Relaxed surfaces of MnNi7 (Fm-3m)

Miller indices refer to the conventional cell with roughly a = 7.1 Å. A slab's termination, or an adsorbate's site, needn't be the most stable one. Unless it was free, the lattice is the bulk crystal's, which may come from another functional.

A (111) slab (3 Mn and 21 Ni atoms, net moment 26.8 μB), relaxed in r2SCAN with the first 8 atoms held:
24
Lattice="4.9674 0 0 -2.4837 4.3019 0 0 0 24.4197" pbc="T T F"
Ni 1.242 0.717 11.196
Ni 3.726 0.717 11.196
Mn 0 2.868 11.196
Ni 2.484 2.868 11.196
Ni 0 0 13.224
Ni 2.484 0 13.224
Ni -1.242 2.151 13.224
Ni 1.242 2.151 13.224
Mn 0 0 6.956
Ni 2.484 0.017 7.22
Ni 1.256 2.143 7.22
Ni 3.711 2.143 7.22
Ni 0 1.418 9.156
Ni 2.484 1.434 9.199
Ni -1.256 3.593 9.156
Ni 1.256 3.593 9.156
Ni 0 1.431 15.245
Ni -1.244 3.586 15.245
Ni 1.244 3.586 15.245
Mn 2.484 1.434 15.272
Ni 0 2.868 17.215
Ni 1.227 0.708 17.256
Ni 3.74 0.708 17.256
Ni 2.484 2.885 17.256

A (100) slab (3 Mn and 21 Ni atoms, net moment 26.8 μB), relaxed in r2SCAN with the first 8 atoms held:
24
Lattice="4.9674 0 0 0 4.9674 0 0 0 23.0612" pbc="T T F"
Ni 1.242 1.242 10.652
Ni 3.726 1.242 10.652
Ni 1.242 3.726 10.652
Ni 3.726 3.726 10.652
Ni 0 0 12.409
Ni 2.484 0 12.409
Ni 0 2.484 12.409
Mn 2.484 2.484 12.409
Ni 1.243 1.243 7.192
Ni 3.724 1.243 7.192
Ni 1.243 3.724 7.192
Ni 3.724 3.724 7.192
Mn 0 0 8.881
Ni 2.484 0 8.877
Ni 0 2.484 8.877
Ni 2.484 2.484 8.88
Ni 1.226 1.226 14.178
Ni 3.742 1.226 14.178
Ni 1.226 3.742 14.178
Ni 3.742 3.742 14.178
Ni 2.484 0 15.825
Ni 0 2.484 15.825
Ni 2.484 2.484 15.812
Mn 0 0 16.111

A (110) slab (5 Mn and 35 Ni atoms, net moment 44.6 μB), relaxed in r2SCAN:
40
Lattice="4.9674 0 0 0 7.025 0 0 0 26.6985" pbc="T T F"
Ni 1.238 1.692 7.292
Ni 3.73 1.692 7.292
Mn 2.484 3.65 8.19
Ni 0 3.502 8.433
Ni 0 6.99 8.412
Ni 2.484 7.016 8.461
Ni 1.256 1.78 9.621
Ni 3.711 1.78 9.621
Ni 1.235 5.253 9.605
Ni 3.733 5.253 9.605
Ni 2.484 3.523 10.833
Ni 0 3.516 10.891
Mn 0 7.021 10.858
Ni 2.484 7.015 10.897
Ni 1.241 1.762 12.1
Ni 3.726 1.762 12.1
Ni 1.243 5.271 12.112
Ni 3.724 5.271 12.112
Ni 0 0.011 13.349
Ni 2.484 0.017 13.349
Ni 0 3.517 13.349
Mn 2.484 3.511 13.349
Ni 1.241 1.762 14.598
Ni 3.726 1.762 14.598
Ni 1.243 5.271 14.586
Ni 3.724 5.271 14.586
Ni 0 3.516 15.808
Mn 0 7.021 15.84
Ni 2.484 7.015 15.802
Ni 2.484 3.523 15.866
Ni 1.256 1.78 17.077
Ni 3.711 1.78 17.077
Ni 1.235 5.253 17.094
Ni 3.733 5.253 17.094
Ni 2.484 7.016 18.238
Ni 0 3.502 18.266
Ni 0 6.99 18.287
Mn 2.484 3.65 18.509
Ni 1.238 1.692 19.406
Ni 3.73 1.692 19.406

A (331) slab (7 Mn and 49 Ni atoms, net moment 62.6 μB), relaxed in r2SCAN with the first 24 atoms held:
56
Lattice="4.9674 0 0 2.4837 10.8262 0 0 0 24.7557" pbc="T T F"
Ni 2.484 0.57 10.363
Ni 4.967 0.57 10.363
Ni 3.726 5.983 10.363
Ni 6.209 5.983 10.363
Ni 1.242 2.564 11.169
Ni 3.726 2.564 11.169
Ni 2.484 7.977 11.169
Mn 4.967 7.977 11.169
Ni 2.484 4.558 11.975
Ni 4.967 4.558 11.975
Ni 3.726 9.972 11.975
Ni 6.209 9.972 11.975
Ni 2.484 1.14 12.781
Mn 4.967 1.14 12.781
Ni 3.726 6.553 12.781
Ni 6.209 6.553 12.781
Ni 1.242 3.134 13.587
Ni 3.726 3.134 13.587
Ni 2.484 8.547 13.587
Ni 4.967 8.547 13.587
Mn 2.484 5.128 14.392
Ni 4.967 5.128 14.392
Ni 3.726 10.541 14.392
Ni 6.209 10.541 14.392
Ni 2.484 3.397 7.236
Ni 4.967 3.424 7.327
Ni 3.73 8.774 7.273
Ni 6.205 8.774 7.273
Mn 4.967 0.048 7.74
Ni 3.738 5.41 7.945
Ni 6.196 5.41 7.945
Ni 4.967 10.777 7.982
Ni 1.252 1.933 8.737
Ni 3.715 1.933 8.737
Ni 4.967 7.353 8.737
Ni 2.484 7.363 8.765
Mn 2.484 3.982 9.543
Ni 3.712 9.408 9.548
Ni 6.223 9.408 9.548
Ni 4.967 3.981 9.574
Ni 2.484 1.711 15.147
Ni 4.967 1.745 15.219
Ni 3.729 7.141 15.192
Ni 6.206 7.141 15.192
Ni 1.234 3.726 16.022
Ni 3.733 3.726 16.022
Ni 2.484 9.154 16.04
Mn 4.967 9.165 16.101
Ni 1.236 0.375 16.772
Ni 3.732 0.375 16.772
Ni 2.484 5.676 16.792
Ni 4.967 5.716 16.752
Ni 2.484 2.291 17.455
Ni 3.71 7.61 17.519
Ni 6.225 7.61 17.519
Mn 4.967 2.386 17.726
